Relaxed structures: amorphous As46Sb24Te25Se5

A learned potential made each cell by melting and quenching, and DFT then relaxed it at 0 K.

A cell of the glass, with its volume free (46 As, 24 Sb, 5 Se and 25 Te atoms), relaxed in r2SCAN+rVV10:
100
Lattice="14.3559 0 0 0 14.3559 0 0 0 14.3559" pbc="T T T"
Sb 1.156 9.485 0.127
As 12.903 10.062 0.206
Te 9.759 7.401 0.291
Te 1.853 12.578 0.416
Te 5.557 8.037 0.643
As 12.989 5.748 0.789
As 9.928 3.934 0.89
As 3.145 1.582 0.979
Sb 13.024 12.573 1.143
Te 6.2 10.965 1.263
Te 10.025 12.262 1.256
As 10.007 1.546 1.454
As 6.589 3.805 1.502
Te 6.477 13.959 1.533
As 4.113 3.831 1.591
As 0.295 4.116 1.727
As 12.367 1.264 2.064
Sb 7.006 6.371 2.459
Sb 12.72 8.858 2.709
As 4.329 0.481 2.893
Sb 3.309 8.781 2.905
Te 10.928 4.852 3.139
Sb 2.672 12.668 3.108
As 10.228 9.746 3.344
As 13.07 3.201 3.438
Te 1.259 5.915 3.397
As 4.773 10.916 3.463
Sb 8.837 13.168 3.653
Te 1.212 1.455 3.817
As 9.465 1.477 3.852
Sb 6.992 2.569 3.979
Sb 13.938 11.174 4.044
As 3.403 4.527 4.058
As 4.908 6.529 4.177
As 11.094 11.731 4.622
Te 1.622 9.478 5.234
Te 8.257 4.835 5.348
Sb 9.931 7.912 5.343
Te 12.653 6.854 5.505
Te 7.24 9.334 5.538
Sb 0.404 13.982 5.741
As 12.161 14.354 6.054
As 5.877 5.495 6.255
Se 6.98 13.483 6.269
Se 4.866 2.245 6.557
Te 14.191 3.696 6.639
Se 2.93 5.213 6.642
As 3.219 12.842 6.716
As 4.297 10.625 6.831
As 10.298 11.612 6.94
Sb 11.67 2.459 7.104
As 13.025 8.889 7.159
As 10.63 9.273 7.556
Sb 6.012 7.794 7.658
Sb 6.915 11.272 7.668
Sb 5.104 0.038 7.826
As 0.927 6.752 8.026
As 12.062 12.972 8.128
Te 1.092 1.056 8.151
Se 10.873 5.336 8.329
As 14.077 11.425 8.264
Se 8.495 2.043 8.42
Sb 3.385 3.374 8.443
As 2.901 9.981 8.766
As 3.058 7.455 8.981
As 0.27 4.598 9.078
Sb 1.926 12.836 9.093
As 8.069 7.199 9.307
As 13.603 7.982 9.396
As 9.057 9.444 9.742
Te 12.235 1.982 9.841
As 12.566 5.784 9.959
Sb 9.865 3.51 10.116
Te 5.003 5.193 10.126
Sb 6.695 1.519 10.281
As 4.677 9.704 10.496
As 6.598 13.175 10.559
Sb 13.469 10.989 10.854
Te 10.183 12.33 11.054
As 10.748 8.296 11.175
Te 2.789 1.795 11.447
As 3.099 7.971 11.42
As 4.287 13.285 11.545
As 7.082 7.361 11.595
Te 14.27 13.581 11.621
As 1.697 10.045 11.894
As 9.344 6.494 12.232
Te 7.479 9.945 12.16
Te 1.578 4.115 12.435
Te 8.662 1.478 12.464
As 3.98 11.03 12.493
As 8.181 13.223 12.515
Te 5.914 4.266 12.738
Te 0.105 6.905 13.233
Sb 10.202 9.947 13.22
Sb 12.001 14.174 13.184
Sb 4.877 1.049 13.285
As 11.893 3.968 13.685
Sb 3.614 5.498 13.833
As 13.325 1.998 14.283

A cell of the glass, with its volume free (46 As, 24 Sb, 5 Se and 25 Te atoms), relaxed in r2SCAN+rVV10:
100
Lattice="14.5156 0 0 0 14.5156 0 0 0 14.5156" pbc="T T T"
As 3.882 8.557 0.21
As 7.122 11.659 0.203
Se 13.095 6.707 0.374
Te 9.267 6.306 0.455
As 7.365 9.282 0.905
As 3.413 10.935 0.937
Te 10.178 12.244 1.038
As 2.068 7.04 1.095
Te 0.165 13.942 1.126
Sb 9.998 9.214 1.305
Te 4.973 2.845 1.499
Sb 11.518 4.959 1.595
Te 9.121 2.613 1.724
Te 14.16 9.953 1.846
As 5.426 11.905 1.99
Te 0.87 3.578 2.158
As 8.019 0.358 2.478
Sb 1.36 12.032 2.818
As 7.598 4.423 2.945
Te 3.783 6.469 3.034
As 6.497 9.941 3.124
Sb 11.859 12.294 3.24
As 5.868 1.154 3.349
Sb 0.102 1.015 3.541
Sb 3.269 3.606 3.655
Sb 13.736 5.465 4.04
Te 2.753 0.484 4.149
As 8.094 11.69 4.051
As 11.149 0.213 4.235
Te 9.42 5.707 4.393
As 10.252 10.561 4.558
As 6.566 3.074 4.733
As 8.793 14.46 4.812
Te 3.174 10.04 4.947
Te 7.127 7.278 5.239
Sb 0.355 9.136 5.404
As 13.048 3.318 5.526
Te 14.507 13.034 5.516
Te 12.137 7.585 5.615
As 1.265 6.582 5.671
As 8.345 2.072 6.068
Te 5.425 13.261 6.196
As 7.128 11.257 6.292
Sb 11.986 13.814 6.572
Sb 4.695 8.519 6.741
Sb 0.922 3.457 6.76
As 10.857 11.395 6.819
As 3.432 6.143 6.958
Te 4.471 2.413 7.313
Sb 11.128 3.932 7.338
As 7.657 5.703 7.286
As 8.828 12.566 7.517
As 0.122 5.799 7.718
Sb 6.694 0.75 7.805
Sb 2.152 11.471 7.819
As 11.572 6.567 7.941
Se 0.224 9.673 7.906
As 9.249 7.452 8.081
Sb 2.612 0.451 8.15
As 5.876 6.117 9.033
As 2.101 6.401 9.031
As 0.85 2.225 9.132
Te 4.187 9.928 9.115
Te 8.456 11.174 9.753
Sb 12.211 0.758 9.9
As 8.882 4.195 9.921
Te 12.317 3.625 9.97
As 6.426 3.929 10.031
Sb 11.396 9.324 9.968
Se 12.611 11.564 10.25
As 9.531 0.646 10.345
Sb 2.63 4.011 10.269
Te 1.158 12.607 10.29
As 9.248 6.63 10.395
As 3.408 13.982 10.533
As 7.042 7.64 10.598
Te 13.584 7.533 10.796
As 8.984 13.032 11.56
As 6.517 13.482 11.559
As 4.028 6.531 11.97
Te 2.463 1.179 12.254
Se 1.013 4.586 12.274
As 9.031 3.942 12.383
As 3.23 8.85 12.364
Te 13.149 0.359 12.525
As 6.497 4.196 12.482
As 9.232 1.499 12.617
As 5.881 11.294 12.624
As 6.378 6.67 12.744
Sb 11.427 6.558 12.846
Te 10.324 9.314 12.782
Sb 11.934 11.848 12.868
Sb 0.653 8.287 13.018
As 3.577 11.991 13.227
Te 6.336 0.482 13.719
Sb 0.093 11.029 13.765
Sb 2.99 5.056 13.958
As 11.25 1.328 14.105
Se 12.374 3.455 14.089
Sb 3.688 14.407 14.485

A cell of the glass, with its volume free (46 As, 24 Sb, 5 Se and 25 Te atoms), relaxed in r2SCAN+rVV10:
100
Lattice="14.4078 0 0 0 14.4078 0 0 0 14.4078" pbc="T T T"
As 4.395 7.863 0.18
Te 10.879 10.191 0.185
As 3.476 14.033 0.216
Sb 0.938 11.098 0.259
Sb 13.271 13.109 0.286
Sb 7.54 4.873 0.373
Te 6.21 11.253 0.949
Sb 6.643 0.483 1.032
Sb 3.931 4.984 1.177
Te 9.792 12.465 1.339
As 1.821 1.155 1.41
Sb 1.01 5.454 1.413
Sb 11.535 5.222 1.532
As 1.517 8.124 1.535
As 8.354 6.996 1.951
Te 12.523 2.626 2.055
As 3.329 12.408 2.121
As 8.819 1.532 2.389
As 5.199 8.568 2.398
Te 3.911 2.426 2.495
As 7.853 3.753 2.774
Te 13.864 9.109 2.931
As 1.285 13.672 2.962
As 6.33 6.578 3.31
As 9.618 5.392 3.41
As 3.054 7.839 3.467
As 4.625 13.886 3.69
Te 8.621 9.631 3.769
Sb 11.578 14.39 3.798
Te 1.1 4.869 4.121
As 7.852 12.891 4.052
As 3.171 10.097 4.419
Se 11.695 11.829 4.435
As 12.899 3.23 4.62
As 8.048 0.87 4.653
As 2.544 0.152 4.906
As 13.773 0.931 5.039
As 0.799 9.864 5.11
Sb 5.963 2.824 5.172
Sb 13.176 6.714 5.162
As 10.473 3.137 5.407
Te 5.727 12.233 5.356
Sb 7.211 7.922 5.502
Sb 9.461 11.513 5.781
As 10.159 0.756 5.987
As 0.032 12.092 6.015
Te 3.737 5.059 6.071
Te 10.993 8.416 6.332
Te 4.586 8.853 6.393
As 0.765 7.885 6.541
As 2.372 12.73 6.606
Te 7.669 4.457 6.797
Se 4.837 1.319 7.052
Sb 2.604 2.7 7.176
As 10.923 4.531 7.424
Te 13.536 4.891 7.417
Te 13.05 0.385 7.493
As 5.573 5.572 7.976
As 13.53 11.2 8.159
Te 6.893 10.287 8.314
Te 7.842 14.369 8.291
As 1.436 14.141 8.472
As 14.248 8.84 8.614
As 11.941 7.838 8.681
Sb 4.863 12.437 9.044
Te 2.107 5.999 9.421
Te 8.257 7.229 9.45
Te 10.829 2.853 9.461
As 5.372 3.668 9.555
Te 2.867 10.428 9.578
As 2.899 3.485 9.746
Sb 9.931 13.186 9.732
As 0.791 12.097 9.789
Sb 13.654 2.67 10.031
Se 11.26 9.761 10.069
Te 3.401 0.267 10.42
As 8.085 11.287 10.452
Sb 8.596 4.784 10.766
Sb 6.757 0.736 10.986
Te 13.194 0.082 11.105
As 4.969 7.285 11.105
As 6.123 12.48 11.435
Sb 9.218 9.004 11.547
Sb 12.562 6.216 11.59
As 5.748 4.998 11.67
Te 9.439 0.473 11.946
Sb 2.528 6.623 12.153
Sb 14.108 9.877 12.343
As 10.026 6.05 12.608
Te 13.664 3.89 12.68
As 12.06 11.624 12.746
Sb 3.528 3.973 12.931
As 2.159 12.798 12.89
As 6.273 8.181 13.021
As 0.482 0.218 13.12
Sb 4.652 10.286 13.215
Se 6.528 2.207 13.533
Se 13.085 7.802 13.633
As 7.86 12.864 14.01
As 10.039 4.088 14.059

A cell of the glass, with its volume free (46 As, 24 Sb, 5 Se and 25 Te atoms), relaxed in r2SCAN+rVV10:
100
Lattice="14.5298 0 0 0 14.5298 0 0 0 14.5298" pbc="T T T"
Sb 12.975 3.983 0.33
Sb 7.304 12.612 0.395
As 2.753 12.484 0.51
Sb 10.889 5.947 0.677
Te 7.287 0.935 0.765
As 0.39 6.495 1.01
As 3.579 0.289 1.166
As 3.861 4.769 1.694
As 3.669 8.365 1.717
As 12.804 7.328 2.021
As 6.829 6.753 2.091
As 0.851 12.626 2.131
As 12.201 14.097 2.083
As 11.582 2.722 2.279
As 1.441 4.513 2.278
As 4.242 11.536 2.272
As 1.34 8.166 2.611
Sb 11.811 11.506 2.643
As 1.629 0.416 2.772
Sb 7.779 4.266 2.785
As 5.099 13.871 2.895
As 10.461 4.808 3.065
Sb 9.908 0.398 3.239
As 4.629 6.61 3.203
Te 4.594 2.455 3.393
As 7.453 8.803 3.407
Te 9.175 12.092 3.454
Te 9.983 8.209 3.656
As 13.473 2.561 3.918
As 2.346 11.677 3.924
As 1.342 6.164 4.142
As 13.333 0.071 4.236
Te 13.231 6.094 4.358
As 3.111 14.003 4.53
Te 4.663 9.905 5.244
Te 7.665 5.147 5.479
Te 12.337 11.573 5.478
As 11.239 0.369 5.59
As 11.77 2.793 5.698
As 0.797 8.911 5.736
As 6.823 8.474 5.799
As 7.733 1.464 6.166
Sb 5.078 2.173 6.169
Se 5.269 4.787 6.328
Sb 10.655 8.831 6.321
Te 1.453 2.556 6.482
As 0.293 11.223 6.467
As 1.438 14.476 6.63
As 8.363 10.233 6.75
Sb 3.11 8.235 6.912
As 8.972 3.312 7.236
Te 5.661 12.772 7.324
As 13.785 8.064 7.5
Sb 13.295 2.466 7.946
Te 10.177 6.434 8.056
Te 13.635 14.196 8.172
Sb 7.436 0.064 8.398
Te 0.75 6.104 8.404
Sb 10.003 12.705 8.455
Sb 3.285 0.141 8.617
As 14.155 10.269 8.709
Se 3.073 9.898 8.9
As 11.681 10.487 8.94
As 7.826 9.395 9.038
Te 10.485 1.917 9.185
Sb 7.405 4.44 9.175
Se 5.938 2.285 9.552
As 9.914 8.311 9.865
As 1.601 1.63 10.15
As 8.291 11.533 10.224
Sb 13.408 4.994 10.422
Se 2.571 12.819 10.375
Sb 3.302 3.657 10.521
As 11.268 13.969 10.48
Te 5.172 7.078 10.58
Sb 2.503 8.107 10.711
Sb 9.712 4.371 10.965
As 11.82 11.507 11.157
Se 12.565 7.074 11.765
Sb 5.447 10.46 11.791
As 2.173 0.042 11.992
Te 8.835 6.954 11.954
As 9.248 14.256 11.989
As 9.721 10.594 12.089
Sb 14.404 11.158 12.068
Te 1.087 4.66 12.24
Sb 6.711 1.746 12.549
Te 12.543 2.481 12.526
Te 5.487 13.104 12.814
Te 2.875 9.975 12.863
Sb 0.209 7.663 13.029
Te 14.324 13.806 13.025
Te 4.315 3.223 13.135
Sb 6.152 6.623 13.207
As 8.609 3.547 13.276
As 9.745 12.536 13.639
Sb 10.169 1.451 13.856
Te 6.625 9.323 14.101
Te 3.348 6.645 14.26
Te 13.434 9.878 14.401

A cell of the glass, with its volume free (46 As, 24 Sb, 5 Se and 25 Te atoms), relaxed in r2SCAN+rVV10:
100
Lattice="14.4111 0 0 0 14.4111 0 0 0 14.4111" pbc="T T T"
Sb 4.414 0.172 0.005
As 0.798 12.343 0.216
Sb 13.358 5.701 0.347
As 13.181 13.805 0.284
As 5.093 6.026 0.51
As 7.126 1.476 0.748
Te 9.22 12.189 0.702
As 7.386 5.192 1.023
Sb 9.837 1.244 1.341
Sb 11.073 8.224 1.35
Sb 11.712 11.054 1.419
As 13.807 8.083 1.568
Te 3.826 9.805 1.855
As 1.068 1.242 2.109
As 1.903 13.271 2.202
Sb 10.246 3.974 2.296
Te 7.825 8.735 2.448
As 4.109 3.085 2.476
As 13.205 0.355 2.569
Te 13.08 3.96 2.587
As 3.89 5.541 2.607
As 6.468 2.499 2.892
Sb 7.876 11.574 3.146
Te 5.506 0.166 3.615
Sb 2.289 8.243 3.643
As 14.294 12.741 3.615
As 9.022 14.394 3.561
Se 10.828 7.239 3.791
Sb 4.266 11.489 4.111
Sb 13.395 6.973 4.172
Sb 5.869 6.364 4.305
Te 10.311 10.976 4.522
As 1.791 10.684 4.63
As 10.96 13.498 4.823
Sb 3.585 2.39 4.987
Te 1.672 4.538 4.971
Te 10.234 3.499 5.139
As 8.43 1.583 5.362
Te 13.254 1.499 5.635
Sb 1.066 14.136 5.622
As 4.038 7.766 5.688
As 5.45 9.779 5.79
Te 13.313 9.348 5.872
Te 5.761 4.071 6.132
Te 8.777 7.252 6.547
As 9.639 14.329 6.816
As 0.233 3.372 6.861
Te 12.831 5.308 6.888
Te 7.337 13.077 6.896
As 1.74 10.427 7.088
Te 4.239 11.366 7.542
As 0.355 12.461 7.635
Sb 11.364 8.234 7.839
Sb 8.104 10.415 7.752
As 4.088 5.086 7.97
Sb 0.859 6.673 8.22
Se 3.009 0.897 8.433
As 5.469 7.113 8.412
Sb 10.327 3.308 8.585
Te 10.768 10.868 8.615
Sb 7.905 5.803 8.792
As 11.843 14.109 8.88
As 12.534 1.993 9.357
As 1.964 13.274 9.382
As 5.071 3.512 9.656
Te 3.308 8.253 9.706
As 13.661 8.255 9.789
Te 8.451 1.655 9.911
Te 0.915 4.424 9.89
As 6.83 9.931 10.122
As 9.835 13.919 10.348
Te 9.665 7.343 10.429
As 5.876 12.213 10.385
As 3.122 2.189 10.467
Sb 11.556 5.217 10.546
Te 0.808 10.245 10.509
As 12.924 13.005 10.942
As 0.472 0.122 10.956
Te 4.949 5.351 11.514
Te 5.246 0.97 11.786
As 12.459 2.002 11.849
As 13.505 7.243 12.049
Sb 3.848 11.448 11.99
Sb 1.695 6.294 12.062
As 4.511 8.841 12.082
Sb 8.525 10.477 12.202
As 11.287 14.309 12.338
As 7.185 12.792 12.472
Te 10.617 3.709 12.718
As 1.764 14.109 13.146
Se 11.871 10.462 13.23
Sb 14.33 9.498 13.354
Te 8.374 6.632 13.466
As 7.18 3.408 13.662
As 4.739 3.849 13.667
Se 2.804 8.321 13.666
Sb 6.866 8.916 14.124
As 5.418 12.116 14.122
As 0.262 1.386 14.176
Se 1.325 4.799 14.215

A cell of the glass, with its volume free (46 As, 24 Sb, 5 Se and 25 Te atoms), relaxed in r2SCAN+rVV10:
100
Lattice="14.3497 0 0 0 14.3497 0 0 0 14.3497" pbc="T T T"
Te 6.195 2.378 0.005
As 2.546 6.596 0.092
Te 2.717 11.097 0.233
As 5.192 14.338 0.161
As 7.163 9.984 0.525
As 11.345 12.611 0.722
Se 6.319 5.799 1.003
Te 13.176 6.322 0.954
Te 7.976 12.379 1.273
As 14.21 1.463 1.396
Sb 0.887 8.249 1.423
As 11.684 1.503 1.535
Sb 11.505 10.011 1.451
As 10.962 3.843 1.802
As 3.16 3.529 1.988
As 2.521 0.301 2.261
Sb 4.048 6.056 2.309
Te 1.428 12.253 2.525
As 4.939 14.124 2.645
Sb 8.189 5.9 2.838
Sb 5.397 2.383 3.014
As 11.957 13.426 3.028
As 8.953 3.25 3.125
Te 0.724 3.518 3.067
As 11.749 6.619 3.128
Te 8.906 9.351 3.273
Se 4.691 9.521 3.318
As 9.572 13.522 3.78
As 12.245 4.332 3.918
Te 12.718 10.952 3.957
Te 1.369 6.889 4.19
As 13.326 8.067 4.353
Sb 2.588 9.619 4.871
Te 6.428 5.762 5.044
As 0.859 13.77 5.057
Sb 6.441 8.8 5.191
Sb 9.677 11.239 5.187
As 3.802 2.134 5.344
As 10.178 3.791 5.255
As 11.45 1.679 5.72
Se 7.059 11.75 5.762
As 9.394 0.377 5.972
Sb 6.268 1.291 6.09
Sb 3.593 4.682 6.091
Te 2.97 12.557 6.153
As 10.281 6.973 6.283
As 13.195 13.204 6.385
Sb 0.93 1.801 6.559
As 13.078 5.214 6.718
As 12.642 7.642 6.704
Te 4.106 8.439 6.976
As 14.075 11.126 7.385
Te 9.116 8.799 7.828
As 7.016 3.141 7.896
As 10.04 13.234 7.852
Te 1.01 4.525 7.993
As 2.978 0.892 8.124
As 11.877 2.104 8.146
As 5.58 14.001 8.13
Sb 10.78 5.116 8.188
Te 1.116 8.227 8.232
As 13.63 0.381 8.279
Sb 7.581 12.163 8.313
As 4.937 4.371 8.394
As 1.925 11.762 8.443
Te 7.144 6.997 8.599
Te 9.783 1.044 9.325
Te 12.554 10.995 9.491
As 3.671 2.686 9.723
Sb 4.484 10.533 9.718
As 1.793 13.851 9.836
Sb 6.174 1.522 9.956
Sb 2.71 6.638 10.001
Te 11.201 6.978 10.391
Sb 13.726 8.525 10.465
As 13.445 3.841 10.557
Te 4.009 13.023 11.178
Te 8.8 3.988 11.306
As 6.644 9.596 11.284
As 9.126 9.88 11.311
As 2.84 9.026 11.365
Se 9.49 12.214 11.44
Sb 7.632 6.659 11.518
As 0.234 1.933 11.726
Te 0.605 5.684 11.803
Sb 12.602 0.102 11.895
Se 5.141 5.877 12.038
Sb 11.378 4.684 12.32
Sb 0.659 11.63 12.72
Sb 7.529 13.299 12.926
As 5.987 11.115 13.016
Sb 4.46 8.116 13.301
Te 10.758 1.639 13.365
Te 13.377 9.419 13.488
Sb 2.876 3.019 13.723
As 9.349 9.474 13.787
As 0.177 3.113 13.925
As 2.75 0.344 14.122
Te 9.513 6.906 14.085
As 13.597 13.406 14.19
